Relaxed surfaces of CaAlSiN3 (Cc)

Miller indices refer to the conventional cell with roughly a = 9.8 Å, b = 5.7 Å, c = 5.0 Å, beta = 90.3°. A slab's termination, or an adsorbate's site, needn't be the most stable one. Unless it was free, the lattice is the bulk crystal's, which may come from another functional.

A (11-1) slab (12 Al, 12 Ca, 36 N and 12 Si atoms), relaxed in r2SCAN with the first 26 atoms held:
72
Lattice="7.5705 0 0 3.3699 10.5486 0 0 0 25.5554" pbc="T T F"
Ca 3.659 2.404 11.022
Ca 9.129 7.679 11.022
N 6.701 0.411 11.545
N 4.6 5.686 11.545
Al 6.094 4.539 11.734
Al 3.994 9.813 11.734
Al 1.545 4.783 12.371
Al 7.015 10.057 12.371
N 5.592 2.931 12.538
N 3.491 8.206 12.538
N 1.777 2.941 12.563
N 7.247 8.215 12.563
N 1.926 0.094 12.799
N 7.396 5.368 12.799
Si 6.083 1.32 12.932
Si 3.983 6.595 12.932
N 4.781 0.391 13.574
Si 1.514 1.571 13.586
N 2.681 5.665 13.574
Si 6.984 6.845 13.586
N 7.404 1.396 14.113
Ca 3.758 3.582 14.094
N 5.304 6.67 14.113
Ca 9.228 8.856 14.094
Ca 7.016 3.75 14.534
Ca 4.915 9.025 14.534
Ca 7.935 1.696 7.608
N 6.597 9.552 8.039
N 8.493 3.988 8.08
Al 8.002 8.547 8.384
Al 2.526 3.335 8.536
N 7.892 6.887 9.047
N 2.229 1.626 9.058
N 6.141 1.733 9.109
Al 5.751 3.487 9.071
Al 3.622 8.707 9.085
N 9.515 9.406 9.118
N 4.055 4.075 9.18
Si 8.189 5.231 9.292
N 3.788 6.986 9.258
Si 6.133 10.518 9.325
Si 5.742 0.304 10.01
N 6.848 4.464 10.097
Si 3.602 5.549 10.063
N 4.792 9.678 10.083
Ca 5.903 7.391 10.268
N 4.083 0.114 10.592
Ca 7.994 2.303 10.632
N 1.948 5.171 10.555
N 2.434 1.744 15.101
N 7.979 7.095 15.06
Al 3.931 0.601 15.204
Al 1.9 5.923 15.234
Al 7.041 1.061 15.928
N 8.955 4.342 15.966
Al 4.948 6.201 15.975
N 3.245 6.921 16.103
N 5.268 1.483 16.231
N 5.17 4.302 16.176
N 6.861 9.603 16.169
N 10.679 9.772 16.437
Si 1.823 2.794 16.509
Si 7.327 7.917 16.524
Si 4.568 2.892 16.838
Si 10.166 8.214 16.858
N 8.013 2.01 17.136
N 6.132 6.924 17.155
Ca 1.744 0.153 17.495
Ca 7.281 4.936 17.523
N 3.151 2.535 17.637
N 8.702 8.108 17.634
Ca 8.487 10.357 17.813

A (010) slab (12 Al, 12 Ca, 36 N and 12 Si atoms), relaxed in r2SCAN with the first 24 atoms held:
72
Lattice="5.0413 0 0 0.0194 9.8498 0 0 0 30.6566" pbc="T T F"
N 1.788 7.789 13.158
N 1.908 2.119 13.293
Al 0.078 1.726 13.404
Si 0.065 8.141 13.391
Ca 4.961 4.912 13.563
N 2.404 4.862 13.936
N 4.935 9.787 13.896
Ca 2.45 9.837 14.27
Si 2.576 3.216 14.442
Al 2.608 6.651 14.429
N 4.438 7.044 14.54
N 4.299 2.864 14.675
N 1.778 2.864 15.982
N 1.918 7.044 16.117
Si 0.055 3.216 16.215
Al 0.087 6.651 16.228
Ca 4.971 9.837 16.387
N 4.925 4.862 16.72
N 2.414 9.787 16.76
Ca 2.441 4.912 17.094
Al 2.598 1.726 17.252
Si 2.586 8.141 17.266
N 4.429 2.119 17.364
N 4.308 7.789 17.499
N 1.816 7.804 7.539
N 1.952 2.123 7.616
Ca 0.027 4.944 7.881
Al 0.311 1.695 8.099
Si 0.347 8.194 8.125
Ca 2.643 9.844 8.397
N 4.993 9.803 8.39
N 2.396 4.875 8.46
Al 2.597 6.655 8.749
Si 2.572 3.221 8.761
N 4.432 7.033 8.869
N 4.318 2.899 9.004
N 1.769 2.827 10.333
N 1.907 7.06 10.472
Si 0.073 3.229 10.582
Al 0.097 6.635 10.607
Ca 5.01 9.845 10.865
N 4.937 4.864 11.077
N 2.446 9.787 11.116
Ca 2.453 4.905 11.365
Al 2.599 1.72 11.602
Si 2.587 8.145 11.615
N 4.423 2.137 11.717
N 4.307 7.776 11.852
N 1.787 7.776 18.805
N 1.902 2.137 18.939
Si 0.066 8.145 19.042
Al 0.079 1.72 19.055
Ca 4.974 4.905 19.291
N 4.966 9.787 19.54
N 2.416 4.864 19.579
Ca 2.49 9.845 19.791
Al 2.617 6.635 20.05
Si 2.594 3.229 20.074
N 4.428 7.06 20.185
N 4.289 2.827 20.323
N 1.797 2.899 21.653
N 1.911 7.033 21.787
Si 0.051 3.221 21.896
Al 0.076 6.655 21.908
N 4.916 4.875 22.196
Ca 0.122 9.844 22.26
N 2.472 9.803 22.267
Si 2.868 8.194 22.532
Al 2.832 1.695 22.558
Ca 2.548 4.944 22.775
N 4.472 2.123 23.04
N 4.337 7.804 23.118
